Relaxed structures: Cd(0001) on C-ended WC(0001) (tungsten carbide structure)

The metal film is strained to fit the substrate, and the learned potential PET-MAD placed it. DFT then relaxed the substrate's upper half and the film's two nearest planes, with the rest of the film rigid.

The substrate's slab alone (21 C and 21 W atoms), relaxed in r2SCAN+rVV10:
42
Lattice="-5.8134 -5.0345 0 1.4534 -7.5518 0 0 0 28.6666" pbc="T T F"
W -2.907 -10.07 5.5
W -4.36 -7.552 5.5
W -1.454 -7.552 5.5
W -2.907 -5.035 5.5
W 0 -5.035 5.5
W -1.454 -2.518 5.5
W 0 -0.001 5.5
C -4.36 -10.908 6.859
C -2.907 -8.391 6.859
C 0 -8.391 6.859
C -4.36 -5.874 6.859
C -1.454 -5.874 6.859
C -2.907 -3.357 6.859
C 0 -3.357 6.859
W -2.907 -10.069 8.296
W -4.36 -7.552 8.296
W -1.453 -7.552 8.296
W -2.907 -5.035 8.296
W 0 -5.035 8.296
W -1.453 -2.517 8.296
W 0 0 8.296
C -4.36 -10.907 9.666
C -2.907 -8.39 9.666
C 0 -8.39 9.666
C -4.36 -5.873 9.666
C -1.454 -5.873 9.666
C -2.907 -3.355 9.666
C 0 -3.355 9.666
W -2.908 -10.07 11.188
W -4.361 -7.552 11.188
W -1.454 -7.552 11.188
W -2.908 -5.035 11.188
W -0.001 -5.035 11.188
W -1.454 -2.518 11.188
W -0.001 -0.001 11.188
C -4.362 -10.911 12.274
C -2.909 -8.394 12.274
C -0.002 -8.394 12.274
C -4.362 -5.876 12.274
C -1.456 -5.876 12.274
C -2.909 -3.359 12.274
C -0.002 -3.359 12.274

The strained film alone (28 Cd atoms), relaxed in r2SCAN+rVV10:
28
Lattice="-5.8134 -5.0345 0 1.4534 -7.5518 0 0 0 28.6666" pbc="T T F"
Cd -2.337 -9.816 14.533
Cd -4.62 -8.018 14.533
Cd -1.921 -6.939 14.533
Cd 0.778 -5.861 14.533
Cd -4.205 -5.141 14.533
Cd -1.506 -4.063 14.533
Cd -1.091 -1.186 14.533
Cd -4.007 -9.586 17.367
Cd -1.308 -8.507 17.367
Cd 1.391 -7.428 17.367
Cd -3.592 -6.709 17.367
Cd -0.893 -5.63 17.367
Cd -3.177 -3.832 17.367
Cd -0.478 -2.753 17.367
Cd -2.335 -9.822 20.115
Cd -4.619 -8.024 20.115
Cd -1.92 -6.945 20.115
Cd 0.779 -5.866 20.115
Cd -4.204 -5.147 20.115
Cd -1.505 -4.068 20.115
Cd -1.089 -1.191 20.115
Cd -3.996 -9.582 22.9
Cd -1.297 -8.504 22.9
Cd 1.402 -7.425 22.9
Cd -3.581 -6.705 22.9
Cd -0.882 -5.627 22.9
Cd -3.166 -3.829 22.9
Cd -0.466 -2.75 22.9
